Relaxed structures from a DFT study of Si at the Σ5 (310)[001] symmetric tilt grain boundary in bcc Mo

They can include metastable forms and reference structures, such as a clean host or a free molecule. Learned potentials proposed many of the starting structures, and made any amorphous part.

A slab (Mo130Si), relaxed in r2SCAN with the first 15 atoms held:
131
Lattice="7.8769 4.9818 0 -7.8769 4.9818 0 0 0 37.72" pbc="T T F"
Mo -1.161 1.522 17.173
Mo 1.989 1.522 17.173
Mo -2.737 6.504 17.173
Mo 0.414 6.504 17.173
Mo 3.565 6.504 17.173
Mo -4.721 4.457 18.357
Mo -1.57 4.457 18.357
Mo 1.581 4.457 18.357
Mo 4.732 4.457 18.357
Mo 0.005 9.439 18.357
Mo -1.973 1.498 19.564
Mo 1.178 1.498 19.564
Mo -3.548 6.48 19.564
Mo -0.397 6.48 19.564
Mo 2.754 6.48 19.564
Mo -2.828 3.412 6.493
Mo 0.323 3.412 6.493
Mo 3.473 3.412 6.493
Mo -1.253 8.394 6.493
Mo 1.898 8.394 6.493
Mo -1.256 1.576 7.282
Mo 1.895 1.576 7.282
Mo -2.831 6.558 7.282
Mo 0.319 6.558 7.282
Mo 3.47 6.558 7.282
Mo -4.408 4.509 8.246
Mo -1.257 4.509 8.246
Mo 1.894 4.509 8.246
Mo 5.045 4.509 8.246
Mo 0.319 9.491 8.246
Mo -2.829 2.502 9.29
Mo 0.322 2.502 9.29
Mo 3.473 2.502 9.29
Mo -1.254 7.484 9.29
Mo 1.897 7.484 9.29
Mo -5.981 5.49 10.257
Mo -2.83 5.49 10.257
Mo 0.321 5.49 10.257
Mo 3.472 5.49 10.257
Mo 6.622 5.49 10.257
Mo -4.402 3.508 11.271
Mo -1.252 3.508 11.271
Mo 1.899 3.508 11.271
Mo 5.05 3.508 11.271
Mo 0.324 8.49 11.271
Mo 0.318 1.518 12.265
Mo -4.408 6.5 12.265
Mo -1.258 6.5 12.265
Mo 1.893 6.5 12.265
Mo 5.044 6.5 12.265
Mo -5.984 4.508 13.257
Mo -2.833 4.508 13.257
Mo 0.318 4.508 13.257
Mo 3.469 4.508 13.258
Mo 6.619 4.508 13.257
Mo -1.254 2.521 14.249
Mo 1.897 2.522 14.249
Mo -2.83 7.503 14.249
Mo 0.321 7.503 14.249
Mo 3.472 7.503 14.249
Mo 0.327 0.512 15.246
Mo -4.4 5.494 15.247
Mo -1.249 5.494 15.247
Mo 1.902 5.494 15.247
Mo 5.053 5.494 15.247
Mo -2.842 3.521 16.249
Mo 0.309 3.521 16.249
Mo 3.46 3.521 16.249
Mo -1.266 8.502 16.249
Mo 1.884 8.502 16.249
Mo -3.454 3.494 20.468
Mo -0.303 3.494 20.467
Mo 2.847 3.494 20.467
Mo -1.879 8.476 20.47
Mo 1.272 8.475 20.468
Mo -0.316 0.481 21.474
Mo -5.043 5.463 21.474
Mo -1.892 5.463 21.474
Mo 1.259 5.464 21.477
Mo 4.41 5.463 21.475
Mo -1.884 2.494 22.483
Mo 1.268 2.494 22.485
Mo -3.459 7.476 22.483
Mo -0.308 7.476 22.484
Mo 2.842 7.475 22.484
Mo -6.605 4.478 23.462
Mo -3.455 4.48 23.462
Mo -0.302 4.479 23.462
Mo 2.846 4.479 23.462
Mo 5.999 4.48 23.463
Mo -0.3 1.487 24.457
Mo -5.032 6.469 24.457
Mo -1.88 6.471 24.457
Mo 1.272 6.472 24.467
Mo 4.424 6.471 24.458
Mo -5.035 3.489 25.464
Mo -1.882 3.486 25.455
Mo 1.266 3.487 25.464
Mo 4.414 3.486 25.455
Mo -0.309 8.47 25.464
Mo -6.609 5.474 26.46
Mo -3.459 5.478 26.454
Mo -0.307 5.479 26.458
Mo 2.842 5.479 26.458
Mo 5.995 5.478 26.454
Mo -3.463 2.475 27.45
Mo -0.309 2.487 27.456
Mo 2.855 2.487 27.457
Mo -1.867 7.457 27.45
Mo 1.274 7.457 27.477
Mo -5.022 4.455 28.444
Mo -1.882 4.471 28.41
Mo 1.274 4.474 28.434
Mo 4.43 4.472 28.41
Mo -0.306 9.436 28.444
Mo -1.885 1.491 29.462
Mo 1.274 1.476 29.452
Mo -3.444 6.473 29.462
Mo -0.299 6.47 29.505
Mo 2.846 6.47 29.506
Mo -3.447 3.533 30.408
Mo -0.34 3.526 30.446
Mo 2.882 3.527 30.446
Mo -1.888 8.513 30.408
Mo 1.271 8.515 30.45
Mo -1.938 5.399 31.233
Mo 4.489 5.397 31.232
Mo -0.274 0.492 31.265
Mo 1.273 5.371 31.26
Mo -5.056 5.474 31.265
Si 1.274 2.392 32.049

A slab (Mo129Si), relaxed in r2SCAN with the first 15 atoms held:
130
Lattice="7.8769 4.9818 0 -7.8769 4.9818 0 0 0 37.72" pbc="T T F"
Mo -1.161 1.522 17.173
Mo 1.989 1.522 17.173
Mo -2.737 6.504 17.173
Mo 0.414 6.504 17.173
Mo 3.565 6.504 17.173
Mo -4.721 4.457 18.357
Mo -1.57 4.457 18.357
Mo 1.581 4.457 18.357
Mo 4.732 4.457 18.357
Mo 0.005 9.439 18.357
Mo -1.973 1.498 19.564
Mo 1.178 1.498 19.564
Mo -3.548 6.48 19.564
Mo -0.397 6.48 19.564
Mo 2.754 6.48 19.564
Mo -2.877 3.449 6.5
Mo 0.315 3.382 6.486
Mo 3.483 3.385 6.486
Mo -1.209 8.43 6.497
Si 1.898 8.424 6.593
Mo 1.896 1.521 7.245
Mo -1.267 1.593 7.288
Mo 0.31 6.518 7.335
Mo 3.48 6.515 7.336
Mo -2.818 6.575 7.288
Mo -1.263 4.501 8.232
Mo 1.897 4.476 8.229
Mo 5.054 4.5 8.232
Mo -4.386 4.528 8.292
Mo 0.298 9.51 8.291
Mo 1.898 7.488 9.243
Mo -2.831 2.481 9.296
Mo 0.322 2.5 9.278
Mo 3.472 2.5 9.279
Mo -1.249 7.462 9.296
Mo -5.979 5.489 10.272
Mo -2.822 5.485 10.269
Mo 0.316 5.485 10.27
Mo 3.48 5.485 10.271
Mo 6.619 5.484 10.268
Mo -4.4 3.506 11.276
Mo -1.248 3.507 11.264
Mo 1.901 3.505 11.265
Mo 5.049 3.506 11.264
Mo 0.323 8.486 11.276
Mo 1.895 6.499 12.244
Mo 0.318 1.517 12.262
Mo -4.407 6.499 12.263
Mo -1.25 6.495 12.273
Mo 5.039 6.494 12.273
Mo -5.982 4.501 13.261
Mo -2.834 4.503 13.257
Mo 0.32 4.501 13.262
Mo 3.47 4.501 13.263
Mo 6.623 4.505 13.257
Mo -1.252 2.52 14.249
Mo -2.829 7.501 14.248
Mo 0.322 7.497 14.249
Mo 3.473 7.498 14.249
Mo 1.898 2.516 14.25
Mo 0.328 0.51 15.246
Mo -4.398 5.491 15.247
Mo 1.903 5.492 15.245
Mo -1.246 5.492 15.254
Mo 5.053 5.49 15.254
Mo -2.84 3.52 16.249
Mo 0.31 3.519 16.248
Mo 3.461 3.519 16.249
Mo -1.265 8.502 16.249
Mo 1.886 8.501 16.251
Mo -3.456 3.494 20.467
Mo -0.305 3.494 20.467
Mo 2.846 3.493 20.467
Mo -1.88 8.475 20.466
Mo 1.271 8.475 20.467
Mo -0.319 0.481 21.474
Mo -5.045 5.462 21.474
Mo -1.894 5.463 21.474
Mo 1.257 5.463 21.473
Mo 4.407 5.463 21.474
Mo -1.888 2.494 22.485
Mo 1.263 2.494 22.485
Mo -3.463 7.476 22.485
Mo -0.312 7.475 22.485
Mo 2.839 7.475 22.485
Mo -6.609 4.479 23.461
Mo -3.458 4.479 23.461
Mo -0.308 4.479 23.461
Mo 2.843 4.479 23.461
Mo 5.994 4.479 23.461
Mo -0.308 1.488 24.459
Mo -5.034 6.47 24.459
Mo -1.884 6.47 24.459
Mo 1.267 6.47 24.459
Mo 4.418 6.47 24.459
Mo -5.041 3.486 25.462
Mo -1.891 3.486 25.462
Mo 1.26 3.486 25.462
Mo 4.411 3.486 25.462
Mo -0.315 8.468 25.462
Mo -6.616 5.472 26.452
Mo -3.465 5.472 26.452
Mo -0.314 5.472 26.452
Mo 2.837 5.472 26.452
Mo 5.987 5.472 26.452
Mo -3.46 2.472 27.462
Mo -0.309 2.472 27.462
Mo 2.841 2.472 27.462
Mo -1.885 7.454 27.462
Mo 1.266 7.454 27.462
Mo -5.035 4.467 28.43
Mo -1.884 4.467 28.43
Mo 1.267 4.467 28.43
Mo 4.417 4.467 28.43
Mo -0.309 9.449 28.43
Mo -1.885 1.492 29.476
Mo 1.266 1.492 29.476
Mo -3.46 6.474 29.476
Mo -0.309 6.474 29.476
Mo 2.841 6.474 29.476
Mo -3.465 3.54 30.437
Mo -0.314 3.54 30.437
Mo 2.837 3.54 30.438
Mo -1.89 8.522 30.438
Mo 1.261 8.522 30.438
Mo -0.31 0.395 31.228
Mo -5.036 5.377 31.228
Mo -1.885 5.377 31.228
Mo 1.266 5.377 31.228
Mo 4.417 5.376 31.228

A slab (Mo129Si), relaxed in r2SCAN with the first 15 atoms held:
130
Lattice="7.8769 4.9818 0 -7.8769 4.9818 0 0 0 37.72" pbc="T T F"
Mo -1.161 1.522 17.173
Mo 1.989 1.522 17.173
Mo -2.737 6.504 17.173
Mo 0.414 6.504 17.173
Mo 3.565 6.504 17.173
Mo -4.721 4.457 18.357
Mo -1.57 4.457 18.357
Mo 1.581 4.457 18.357
Mo 4.732 4.457 18.357
Mo 0.005 9.439 18.357
Mo -1.973 1.498 19.564
Mo 1.178 1.498 19.564
Mo -3.548 6.48 19.564
Mo -0.397 6.48 19.564
Mo 2.754 6.48 19.564
Mo 0.367 3.387 6.477
Mo 3.434 3.39 6.478
Mo -2.8 3.494 6.522
Mo -1.278 8.476 6.52
Mo -1.217 1.589 7.307
Mo 1.899 1.576 7.286
Mo -2.863 6.571 7.307
Mo 0.239 6.544 7.386
Mo 3.557 6.541 7.386
Mo -1.264 4.523 8.238
Mo 1.897 4.517 8.229
Mo 5.058 4.523 8.238
Mo -4.393 4.516 8.271
Mo 0.31 9.498 8.272
Mo 1.899 7.502 9.222
Mo -2.839 2.49 9.295
Mo 0.328 2.518 9.293
Mo 3.47 2.519 9.293
Mo -1.239 7.471 9.295
Mo -5.977 5.486 10.251
Mo -2.833 5.492 10.259
Mo 0.326 5.505 10.292
Mo 3.473 5.505 10.293
Mo 6.633 5.49 10.257
Mo -4.408 3.51 11.272
Mo -1.251 3.514 11.266
Mo 1.901 3.513 11.267
Mo 5.055 3.514 11.265
Mo 0.333 8.492 11.273
Mo 1.895 6.502 12.247
Mo 0.322 1.521 12.263
Mo -4.41 6.503 12.264
Mo -1.253 6.503 12.275
Mo 5.042 6.503 12.275
Mo -5.983 4.509 13.261
Mo -2.832 4.514 13.253
Mo 0.319 4.506 13.263
Mo 3.47 4.506 13.263
Mo 6.62 4.515 13.253
Mo -1.25 2.525 14.25
Mo 1.898 2.52 14.249
Mo -2.832 7.506 14.248
Mo 0.319 7.503 14.246
Mo 3.475 7.504 14.246
Mo 0.328 0.514 15.247
Mo -4.396 5.496 15.247
Mo 1.904 5.497 15.245
Mo -1.245 5.496 15.253
Mo 5.053 5.494 15.253
Mo -2.841 3.522 16.247
Mo 0.31 3.522 16.248
Mo 3.461 3.522 16.248
Mo -1.264 8.504 16.247
Mo 1.886 8.504 16.251
Mo -3.456 3.495 20.467
Mo -0.305 3.494 20.469
Mo 2.846 3.493 20.467
Mo -1.88 8.475 20.468
Mo 1.271 8.476 20.467
Mo -0.319 0.481 21.474
Mo -5.044 5.464 21.477
Mo -1.894 5.463 21.475
Mo 1.258 5.463 21.473
Mo 4.407 5.463 21.474
Mo -1.886 2.494 22.483
Mo 1.265 2.494 22.485
Mo -3.463 7.476 22.484
Mo -0.311 7.476 22.483
Mo 2.84 7.476 22.486
Mo -6.607 4.479 23.461
Mo -3.458 4.479 23.462
Mo -0.306 4.48 23.463
Mo 2.844 4.479 23.462
Mo 5.994 4.48 23.462
Mo -0.308 1.489 24.457
Mo -5.033 6.473 24.467
Mo -1.881 6.471 24.457
Mo 1.271 6.469 24.456
Mo 4.417 6.469 24.457
Mo -5.04 3.487 25.464
Mo -1.892 3.487 25.455
Mo 1.262 3.489 25.464
Mo 4.413 3.489 25.464
Mo -0.312 8.468 25.455
Mo -6.614 5.479 26.457
Mo -3.465 5.479 26.458
Mo -0.312 5.479 26.454
Mo 2.838 5.474 26.46
Mo 5.988 5.479 26.454
Mo -0.297 2.476 27.45
Mo -3.452 2.488 27.457
Mo 2.843 2.476 27.477
Mo -1.894 7.457 27.45
Mo 1.261 7.469 27.456
Mo -5.033 4.475 28.434
Mo -1.878 4.472 28.41
Mo 1.264 4.455 28.443
Mo 4.425 4.456 28.443
Mo -0.312 9.454 28.41
Mo -1.876 1.492 29.461
Mo 1.27 1.489 29.505
Mo -3.462 6.47 29.506
Mo -0.316 6.473 29.462
Mo 2.843 6.459 29.451
Mo -3.427 3.528 30.447
Mo -0.319 3.531 30.408
Mo 2.84 3.534 30.45
Mo -1.879 8.516 30.408
Mo 1.228 8.509 30.446
Mo -0.37 0.416 31.233
Mo -1.819 5.395 31.232
Mo -5.035 5.376 31.258
Mo 1.294 5.474 31.265
Mo 4.389 5.474 31.265
Si 2.842 7.373 32.047
